Relaxed crystal structures

Ag2InGaSe2S2 (C2), relaxed in r2SCAN+rVV10:
{"group": "C2", "cell": {"a": 8.336, "b": 11.101, "c": 6.023, "beta": 135.93}, "sites": [["Ag", "2a", 0, 0, 0], ["Ag", "2b", 0, 0.7104, 0.5], ["In", "2a", 0, 0.4771, 0], ["Ga", "2b", 0, 0.2259, 0.5], ["S", "4c", 0.2364, 0.1088, 0.5198], ["Se", "4c", 0.2427, 0.3464, 0.9761]]}

LiInSeS (P-3m1), relaxed in r2SCAN+rVV10:
{"group": "P-3m1", "cell": {"a": 4.077, "c": 13.334}, "sites": [["Li", "2d", "1/3", "2/3", 0.9218], ["S", "2d", "1/3", "2/3", 0.1137], ["In", "2d", "1/3", "2/3", 0.2916], ["Se", "2d", "1/3", "2/3", 0.618]]}

LiInSeS (C2/m), relaxed in r2SCAN+rVV10:
{"group": "C2/m", "cell": {"a": 7.242, "b": 12.469, "c": 12.685, "beta": 90.66}, "sites": [["In", "4i", 0.163, 0, 0.1141], ["In", "8j", 0.3465, 0.1748, 0.3247], ["Li", "8j", 0.1643, 0.3315, 0.0822], ["Li", "4i", 0.8071, 0, 0.2882], ["S", "4i", 0.8227, 0, 0.0985], ["S", "8j", 0.3384, 0.1719, 0.123], ["Se", "4i", 0.1508, 0, 0.3444], ["Se", "8j", 0.1809, 0.3442, 0.389]]}

LiInSeS (P-3m1), relaxed in r2SCAN+rVV10:
{"group": "P-3m1", "cell": {"a": 8.267, "c": 13.147}, "sites": [["In", "2d", "1/3", "2/3", 0.0817], ["In", "6i", 0.1606, 0.8394, 0.3163], ["Li", "6i", 0.8305, 0.1695, 0.096], ["Li", "2d", "2/3", "1/3", 0.2862], ["S", "2d", "2/3", "1/3", 0.1042], ["S", "6i", 0.1649, 0.8351, 0.1238], ["Se", "2d", "1/3", "2/3", 0.3852], ["Se", "6i", 0.8232, 0.1768, 0.3782]]}

LiInSeS (Pmc21), relaxed in r2SCAN:
{"group": "Pmc2_1", "cell": {"a": 4.103, "b": 7.22, "c": 6.657}, "sites": [["Li", "2a", 0, 0.3176, 0.97], ["In", "2b", 0.5, 0.1566, 0.4893], ["S", "2b", 0.5, 0.1658, 0.8628], ["Se", "2a", 0, 0.3378, 0.3556]]}

LiCd2InSe2S2 (Pmc21), relaxed in r2SCAN+rVV10:
{"group": "Pmc2_1", "cell": {"a": 4.122, "b": 14.494, "c": 6.799}, "sites": [["Cd", "2b", 0.5, 0.0871, 0.503], ["Cd", "2a", 0, 0.1892, -0.018], ["In", "2a", 0, 0.3518, 0.516], ["Li", "2b", 0.5, 0.4196, -0.0003], ["Se", "2b", 0.5, 0.0853, 0.8868], ["Se", "2a", 0, 0.1825, 0.3754], ["S", "2a", 0, 0.3525, 0.8756], ["S", "2b", 0.5, 0.4215, 0.3709]]}

Li4CdIn4Se5S4 (P-1), relaxed in r2SCAN+rVV10:
{"group": "P-1", "cell": {"a": 7.233, "b": 7.221, "c": 19.482, "alpha": 89.64, "beta": 90.18, "gamma": 119.84}, "sites": [["In", "2i", 0.172, 0.004, 0.0655], ["Li", "2i", 0.4964, 0.6601, 0.053], ["Li", "2i", 0.8327, 0.3368, 0.0573], ["S", "2i", 0.8296, 0.0003, 0.0702], ["S", "2i", 0.1669, 0.6612, 0.0806], ["S", "2i", 0.507, 0.3384, 0.0779], ["Li", "2i", 0.8376, -0.0015, 0.196], ["In", "2i", 0.1686, 0.6681, 0.2114], ["Cd", "2i", 0.5021, 0.332, 0.2118], ["S", "2i", 0.1512, -0.0066, 0.2293], ["Se", "2i", 0.5178, 0.6879, 0.2486], ["Se", "2i", 0.8423, 0.3172, 0.2488], ["Li", "2i", 0.1574, 0.001, 0.357], ["In", "2i", 0.5035, 0.6713, 0.3894], ["In", "2i", 0.8363, 0.3315, 0.3899], ["Se", "2i", 0.8553, -0.0013, 0.423], ["Se", "2i", 0.1671, 0.6901, 0.4186], ["Se", "2i", 0.479, 0.3114, 0.4168]]}

Li3Zn2In3Se4S4 (P21/m), relaxed in r2SCAN+rVV10:
{"group": "P2_1/m", "cell": {"a": 7.059, "b": 4.032, "c": 26.274, "beta": 90.2}, "sites": [["Zn", "2e", 0.0893, 0.25, 0.0379], ["Li", "2e", 0.5851, 0.75, 0.0423], ["S", "2e", 0.9282, 0.75, 0.0556], ["S", "2e", 0.408, 0.25, 0.0574], ["Li", "2e", 0.933, 0.75, 0.1481], ["In", "2e", 0.4101, 0.25, 0.151], ["S", "2e", 0.0796, 0.25, 0.1816], ["Se", "2e", 0.5994, 0.75, 0.1844], ["In", "2e", 0.0946, 0.25, 0.2759], ["Li", "2e", 0.5616, 0.75, 0.2796], ["Se", "2e", 0.9031, 0.75, 0.3103], ["S", "2e", 0.4204, 0.25, 0.3075], ["Zn", "2e", 0.9262, 0.75, 0.4056], ["In", "2e", 0.4103, 0.25, 0.4033], ["Se", "2e", 0.073, 0.25, 0.4392], ["Se", "2e", 0.5989, 0.75, 0.4394]]}

Li4CdZnIn4Se4S6 (P21/m), relaxed in r2SCAN+rVV10:
{"group": "P2_1/m", "cell": {"a": 7.142, "b": 4.064, "c": 32.853, "beta": 90.35}, "sites": [["Zn", "2e", 0.09, 0.25, 0.0303], ["Li", "2e", 0.5859, 0.75, 0.0341], ["S", "2e", 0.9302, 0.75, 0.0442], ["S", "2e", 0.4071, 0.25, 0.0454], ["Li", "2e", 0.9309, 0.75, 0.1183], ["In", "2e", 0.4094, 0.25, 0.1203], ["S", "2e", 0.081, 0.25, 0.1436], ["Se", "2e", 0.596, 0.75, 0.1471], ["In", "2e", 0.0875, 0.25, 0.2189], ["Li", "2e", 0.5672, 0.75, 0.224], ["Se", "2e", 0.9092, 0.75, 0.2476], ["S", "2e", 0.4138, 0.25, 0.2452], ["Li", "2e", 0.937, 0.75, 0.3244], ["In", "2e", 0.3993, 0.25, 0.3205], ["S", "2e", 0.0796, 0.25, 0.347], ["Se", "2e", 0.5919, 0.75, 0.3466], ["In", "2e", 0.0948, 0.25, 0.4233], ["Cd", "2e", 0.5702, 0.75, 0.4297], ["Se", "2e", 0.922, 0.75, 0.4539], ["S", "2e", 0.4053, 0.25, 0.4544]]}

Li4CdZnIn4Se4S6 (P21/m), relaxed in r2SCAN:
{"group": "P2_1/m", "cell": {"a": 7.179, "b": 4.075, "c": 33.051, "beta": 90.41}, "sites": [["Zn", "2e", 0.0901, 0.25, 0.0301], ["Li", "2e", 0.5858, 0.75, 0.0341], ["S", "2e", 0.9308, 0.75, 0.044], ["S", "2e", 0.406, 0.25, 0.0455], ["Li", "2e", 0.9322, 0.75, 0.1184], ["In", "2e", 0.4097, 0.25, 0.12], ["S", "2e", 0.084, 0.25, 0.144], ["Se", "2e", 0.595, 0.75, 0.1468], ["In", "2e", 0.0915, 0.25, 0.219], ["Li", "2e", 0.5651, 0.75, 0.2238], ["Se", "2e", 0.9092, 0.75, 0.2461], ["S", "2e", 0.4141, 0.25, 0.2467], ["Li", "2e", 0.9182, 0.75, 0.322], ["In", "2e", 0.3987, 0.25, 0.322], ["Se", "2e", 0.0669, 0.25, 0.3492], ["Se", "2e", 0.5883, 0.75, 0.3489], ["In", "2e", 0.0886, 0.25, 0.4285], ["Cd", "2e", 0.5764, 0.75, 0.4329], ["S", "2e", 0.9212, 0.75, 0.4528], ["S", "2e", 0.4051, 0.25, 0.4561]]}

Li4CdZnIn4Se4S6 (C2), relaxed in r2SCAN+rVV10:
{"group": "C2", "cell": {"a": 5.789, "b": 28.41, "c": 5.729, "beta": 90.02}, "sites": [["Zn", "2a", 0, -0.0006, 0], ["Cd", "2b", 0, 0.5007, 0.5], ["Li", "2a", 0, 0.5926, 0], ["In", "2b", 0, 0.0973, 0.5], ["Li", "2a", 0, 0.2045, 0], ["In", "2b", 0, 0.7003, 0.5], ["Li", "2b", 0, 0.2943, 0.5], ["In", "2a", 0, 0.8011, 0], ["Li", "2b", 0, 0.9072, 0.5], ["In", "2a", 0, 0.4027, 0], ["S", "4c", 0.2342, 0.0474, 0.2344], ["Se", "4c", 0.2509, 0.1486, 0.7699], ["S", "4c", 0.2516, 0.2502, 0.2479], ["Se", "4c", 0.2458, 0.3512, 0.7254], ["S", "4c", 0.2628, 0.4524, 0.237]]}

Li4CdZnIn4Se4S6 (Pmc21), relaxed in r2SCAN+rVV10:
{"group": "Pmc2_1", "cell": {"a": 4.059, "b": 7.085, "c": 32.943}, "sites": [["Cd", "2b", 0.5, 0.1896, 0.0037], ["Zn", "2a", 0, 0.6806, 0.0003], ["S", "2b", 0.5, 0.1828, 0.0794], ["S", "2a", 0, 0.6785, 0.0726], ["In", "2b", 0.5, 0.8552, 0.099], ["Li", "2a", 0, 0.3363, 0.0968], ["S", "2b", 0.5, 0.8237, 0.1739], ["Se", "2a", 0, 0.3413, 0.1741], ["In", "2b", 0.5, 0.1527, 0.1997], ["Li", "2a", 0, 0.6803, 0.1981], ["S", "2b", 0.5, 0.1644, 0.2751], ["Se", "2a", 0, 0.6584, 0.2748], ["In", "2b", 0.5, 0.8413, 0.3028], ["Li", "2a", 0, 0.3129, 0.2961], ["S", "2b", 0.5, 0.829, 0.378], ["Se", "2a", 0, 0.3321, 0.3733], ["In", "2b", 0.5, 0.1577, 0.4029], ["Li", "2a", 0, 0.6712, 0.398], ["S", "2b", 0.5, 0.1617, 0.4793], ["Se", "2a", 0, 0.6327, 0.4729]]}
